Relaxed structures: NbWS3Se

Sheets with different numbers of (001) layers were taken from layered NbWS3Se, stacked as in the bulk. Indices refer to the conventional cell of the ordered crystal (Pm). Each sheet stands free in vacuum, and its atoms and in-plane lattice relaxed.

NbWS3Se (Pm), relaxed in r2SCAN+D3(BJ) (our DFT code):
{"group": "Pm", "cell": {"a": 5.706, "b": 3.29, "c": 6.443, "beta": 107.22}, "sites": [["Nb", "1a", 0.9955, 0, 0.9998], ["S", "1a", 0.4241, 0, 0.2404], ["S", "1b", 0.7491, 0.5, 0.7462], ["S", "1b", 0.9185, 0.5, 0.2538], ["Se", "1a", 0.2519, 0, 0.7274], ["W", "1b", 0.5138, 0.5, 0.9992]]}

NbWS3Se (Pm), relaxed in rVV10 (our DFT code):
{"group": "Pm", "cell": {"a": 5.783, "b": 3.336, "c": 6.496, "beta": 107.31}, "sites": [["Nb", "1a", 0.9959, 0, 0], ["S", "1a", 0.4244, 0, 0.2426], ["S", "1b", 0.7489, 0.5, 0.7449], ["S", "1b", 0.9195, 0.5, 0.2558], ["Se", "1a", 0.2505, 0, 0.7239], ["W", "1b", 0.5136, 0.5, 0.9996]]}

NbWS3Se (Pm), relaxed in optB88-vdW (CP2K):
{"group": "Pm", "cell": {"a": 5.744, "b": 3.314, "c": 6.492, "beta": 107.11}, "sites": [["Nb", "1a", 0.996, 0, 0.0001], ["S", "1a", 0.4243, 0, 0.2411], ["S", "1b", 0.7495, 0.5, 0.7466], ["S", "1b", 0.918, 0.5, 0.2542], ["Se", "1a", 0.2515, 0, 0.7251], ["W", "1b", 0.5137, 0.5, 0.9997]]}

A sheet of NbWS3Se (Pm), 1 layer, relaxed in r2SCAN+D3(BJ) (our DFT code):
6
Lattice="3.2987 0 0 0 5.7151 0 0 0 16.2983" pbc="T T F"
S 1.649 4.762 6.52
S 0 1.967 6.611
W 1.649 2.94 8.094
Nb 0 5.685 8.082
S 1.649 4.769 9.644
Se 0 1.96 9.771

A sheet of NbWS3Se (Pm), 1 layer, relaxed in rVV10 (our DFT code):
6
Lattice="3.3383 0 0 0 5.7827 0 0 0 16.2983" pbc="T T F"
S 1.669 4.821 6.495
S 0 1.987 6.587
W 1.669 2.974 8.092
Nb 0 5.754 8.079
S 1.669 4.827 9.664
Se 0 1.981 9.805

A sheet of NbWS3Se (Pm), 1 layer, relaxed in optB88-vdW (CP2K):
6
Lattice="3.3152 0 0 0 5.7406 0 0 0 16.2983" pbc="T T F"
S 1.658 4.782 6.503
S 0 1.978 6.595
W 1.658 2.951 8.092
Nb 0 5.714 8.078
S 1.658 4.789 9.653
Se 0 1.968 9.802

A sheet of NbWS3Se (Pm), 2 layers, relaxed in r2SCAN+D3(BJ) (our DFT code):
12
Lattice="3.2942 0 0 0 5.7091 0 0 0 22.5017" pbc="T T F"
S 1.647 4.76 6.533
S 0 1.963 6.627
W 1.647 2.944 8.113
Nb 0 5.675 8.106
S 1.647 4.764 9.67
Se 0 1.958 9.78
S 1.647 0.96 12.709
S 0 3.874 12.794
Nb 0 1.885 14.268
W 1.647 4.845 14.276
S 1.647 0.965 15.831
Se 0 3.871 15.957

A sheet of NbWS3Se (Pm), 2 layers, relaxed in rVV10 (our DFT code):
12
Lattice="3.3365 0 0 0 5.781 0 0 0 22.5017" pbc="T T F"
S 1.668 4.822 6.486
S 0 1.985 6.58
W 1.668 2.98 8.088
Nb 0 5.748 8.08
S 1.668 4.826 9.667
Se 0 1.98 9.792
S 1.668 0.975 12.708
S 0 3.921 12.792
Nb 0 1.911 14.29
W 1.668 4.905 14.296
S 1.668 0.978 15.874
Se 0 3.918 16.014

A sheet of NbWS3Se (Pm), 2 layers, relaxed in optB88-vdW (CP2K):
12
Lattice="3.3142 0 0 0 5.7405 0 0 0 22.5017" pbc="T T F"
S 1.657 4.787 6.495
S 0 1.978 6.588
W 1.657 2.961 8.087
Nb 0 5.712 8.08
S 1.657 4.791 9.657
Se 0 1.97 9.786
S 1.657 0.961 12.717
S 0 3.895 12.799
Nb 0 1.897 14.289
W 1.657 4.867 14.296
S 1.657 0.966 15.863
Se 0 3.889 16.01
